Relaxed surfaces of Sr3InIrO6 (R-3c)

Miller indices refer to the conventional cell with roughly a = 9.7 Å, c = 11.3 Å. A slab's termination, or an adsorbate's site, needn't be the most stable one. Unless it was free, the lattice is the bulk crystal's, which may come from another functional.

A (01-12) slab (6 In, 6 Ir, 36 O and 18 Sr atoms), relaxed in r2SCAN:
66
Lattice="6.7619 0 0 0 9.5921 0 0 0 29.6994" pbc="T T F"
In 5.443 0.014 7.518
Sr 4.819 6.099 7.883
O 0.383 1.02 8.4
O 4.007 3.805 8.42
O 6.075 7.984 8.937
O 2.899 6.403 9.1
Sr 2.613 1.741 9.3
Sr 6.058 2.986 9.544
O 4.81 0.662 9.792
O 1.501 4.056 9.961
Ir 3.387 4.741 10.066
Ir 6.724 9.583 10.095
O 5.32 5.427 10.308
Sr 0.823 6.574 10.486
O 1.892 8.994 10.46
Sr 4.104 7.919 10.697
O 0.533 1.549 11.3
O 4.005 3.192 11.268
O 3.051 5.682 11.892
O 6.386 8.645 11.907
Sr 1.613 3.518 12.448
In 5.018 4.812 12.439
Sr 4.969 1.257 12.474
In 1.586 9.585 12.489
O 0.174 5.709 13.006
O 3.55 8.65 13.041
O 2.617 1.567 13.664
O 6.001 3.231 13.657
Sr 2.46 6.547 14.19
Sr 5.845 7.813 14.196
O 4.693 5.441 14.542
O 1.307 8.944 14.576
Ir 3.256 0 14.85
Ir 6.637 4.796 14.85
O 5.206 0.648 15.123
O 1.82 4.151 15.157
Sr 0.668 1.779 15.504
Sr 4.053 3.045 15.51
O 0.511 6.361 16.042
O 3.896 8.025 16.035
O 2.963 0.942 16.658
O 6.339 3.883 16.694
In 4.927 0.007 17.211
Sr 1.544 8.335 17.225
In 1.494 4.78 17.26
Sr 4.899 6.074 17.251
O 0.126 0.948 17.792
O 3.462 3.91 17.808
O 2.508 6.4 18.432
O 5.979 8.043 18.4
Sr 2.409 1.673 19.003
O 4.62 0.598 19.239
Sr 5.69 3.018 19.214
O 1.193 4.165 19.392
Ir 6.55 0.009 19.605
Ir 3.125 4.851 19.633
O 5.012 5.536 19.739
O 1.703 8.93 19.908
Sr 0.455 6.606 20.155
Sr 3.899 7.851 20.399
O 3.614 3.19 20.6
O 0.438 1.608 20.762
O 2.506 5.787 21.279
O 6.13 8.572 21.299
Sr 1.694 3.493 21.816
In 1.07 9.578 22.182
